Relaxed crystal structures

Sc2TiCN2 (I4/mmm), relaxed in r2SCAN:
{"group": "I4/mmm", "cell": {"a": 3.128, "c": 13.435}, "sites": [["Ti", "2a", 0, 0, 0], ["Sc", "4e", 0, 0, 0.3337], ["C", "2b", 0, 0, 0.5], ["N", "4e", 0, 0, 0.1634]]}

Sc2TiCN2 (P-3m1), relaxed in r2SCAN:
{"group": "P-3m1", "cell": {"a": 3.136, "c": 7.802}, "sites": [["Ti", "1a", 0, 0, 0], ["N", "2d", "1/3", "2/3", 0.1455], ["Sc", "2d", "2/3", "1/3", 0.3315], ["C", "1b", 0, 0, 0.5]]}

Sc2TaC2N (P-3m1), relaxed in r2SCAN:
{"group": "P-3m1", "cell": {"a": 3.188, "c": 7.909}, "sites": [["Ta", "1a", 0, 0, 0], ["C", "2d", "1/3", "2/3", 0.157], ["Sc", "2d", "2/3", "1/3", 0.3373], ["N", "1b", 0, 0, 0.5]]}

Sc3TaC2N2 (R-3m), relaxed in r2SCAN:
{"group": "R-3m", "cell": {"a": 3.185, "c": 31.538}, "sites": [["Ta", "3a", 0, 0, 0], ["Sc", "3b", 0, 0, 0.5], ["Sc", "6c", 0, 0, 0.2486], ["C", "6c", 0, 0, 0.3727], ["N", "6c", 0, 0, 0.1256]]}

Sc2HfC2O (P-3m1), relaxed in r2SCAN:
{"group": "P-3m1", "cell": {"a": 3.25, "c": 7.969}, "sites": [["Hf", "1a", 0, 0, 0], ["C", "2d", "1/3", "2/3", 0.1702], ["Sc", "2d", "2/3", "1/3", 0.3284], ["O", "1b", 0, 0, 0.5]]}

Sc2NbC2N (P-3m1), relaxed in r2SCAN:
{"group": "P-3m1", "cell": {"a": 3.193, "c": 7.919}, "sites": [["Nb", "1a", 0, 0, 0], ["C", "2d", "1/3", "2/3", 0.1582], ["Sc", "2d", "2/3", "1/3", 0.3376], ["N", "1b", 0, 0, 0.5]]}

Sc3TaC3O (R3m), relaxed in r2SCAN:
{"group": "R3m", "cell": {"a": 3.214, "c": 31.788}, "sites": [["Ta", "3a", 0, 0, 0], ["C", "3a", 0, 0, 0.1257], ["Sc", "3a", 0, 0, 0.2509], ["C", "3a", 0, 0, 0.3695], ["Sc", "3a", 0, 0, 0.4974], ["C", "3a", 0, 0, 0.6249], ["Sc", "3a", 0, 0, 0.7503], ["O", "3a", 0, 0, 0.8766]]}

Sc5Ta2C4N3 (R-3m), relaxed in r2SCAN:
{"group": "R-3m", "cell": {"a": 3.186, "c": 55.254}, "sites": [["N", "3a", 0, 0, 0], ["Ta", "6c", 0, 0, 0.0715], ["N", "6c", 0, 0, 0.1432], ["Sc", "6c", 0, 0, 0.2134], ["C", "6c", 0, 0, 0.2842], ["Sc", "6c", 0, 0, 0.3566], ["C", "6c", 0, 0, 0.4274], ["Sc", "3b", 0, 0, 0.5]]}

Sc2TaC2N (P-3m1), relaxed in revTPSS:
{"group": "P-3m1", "cell": {"a": 3.179, "c": 7.9}, "sites": [["Ta", "1a", 0, 0, 0], ["C", "2d", "1/3", "2/3", 0.1579], ["Sc", "2d", "2/3", "1/3", 0.3369], ["N", "1b", 0, 0, 0.5]]}

Sc2WC2N (P-3m1), relaxed in revTPSS:
{"group": "P-3m1", "cell": {"a": 3.128, "c": 7.856}, "sites": [["W", "1a", 0, 0, 0], ["C", "2d", "1/3", "2/3", 0.1556], ["Sc", "2d", "2/3", "1/3", 0.3344], ["N", "1b", 0, 0, 0.5]]}

Sc6HfTa2C6N3 (P-31m), relaxed in r2SCAN:
{"group": "P-31m", "cell": {"a": 5.561, "c": 7.936}, "sites": [["Hf", "1a", 0, 0, 0], ["Ta", "2c", "1/3", "2/3", 0], ["C", "6k", 0.3406, 0, 0.1588], ["Sc", "6k", 0.6667, 0, 0.3384], ["N", "1b", 0, 0, 0.5], ["N", "2d", "1/3", "2/3", 0.5]]}

Sc6HfTa2C6N3 (P-3m1), relaxed in r2SCAN:
{"group": "P-3m1", "cell": {"a": 3.206, "c": 23.837}, "sites": [["Hf", "1a", 0, 0, 0], ["C", "2d", "1/3", "2/3", 0.0561], ["Sc", "2d", "2/3", "1/3", 0.1143], ["C", "2c", 0, 0, 0.1744], ["Ta", "2d", "1/3", "2/3", 0.2258], ["C", "2d", "2/3", "1/3", 0.278], ["Sc", "2c", 0, 0, 0.3377], ["N", "2d", "1/3", "2/3", 0.3915], ["Sc", "2d", "2/3", "1/3", 0.4458], ["N", "1b", 0, 0, 0.5]]}

Sc6HfTa2C6N3 (C2/m), relaxed in r2SCAN:
{"group": "C2/m", "cell": {"a": 5.559, "b": 9.628, "c": 15.868, "beta": 90}, "sites": [["Sc", "2a", 0, 0, 0], ["Sc", "4g", 0, 0.3336, 0], ["C", "4i", 0.3264, 0, 0.0886], ["C", "8j", 0.8368, 0.1702, 0.0887], ["Hf", "4i", 0.6668, 0, 0.1685], ["Ta", "8j", 0.6665, 0.3332, 0.1687], ["C", "4i", 0.0071, 0, 0.2477], ["C", "8j", 0.4964, 0.1702, 0.2477], ["Sc", "4i", 0.3336, 0, 0.3378], ["Sc", "8j", 0.3332, 0.3335, 0.3378], ["N", "4i", 0.6667, 0, 0.4185], ["N", "8j", 0.6666, 0.3333, 0.4186], ["Sc", "2c", 0, 0, 0.5], ["Sc", "4h", 0, 0.3331, 0.5]]}
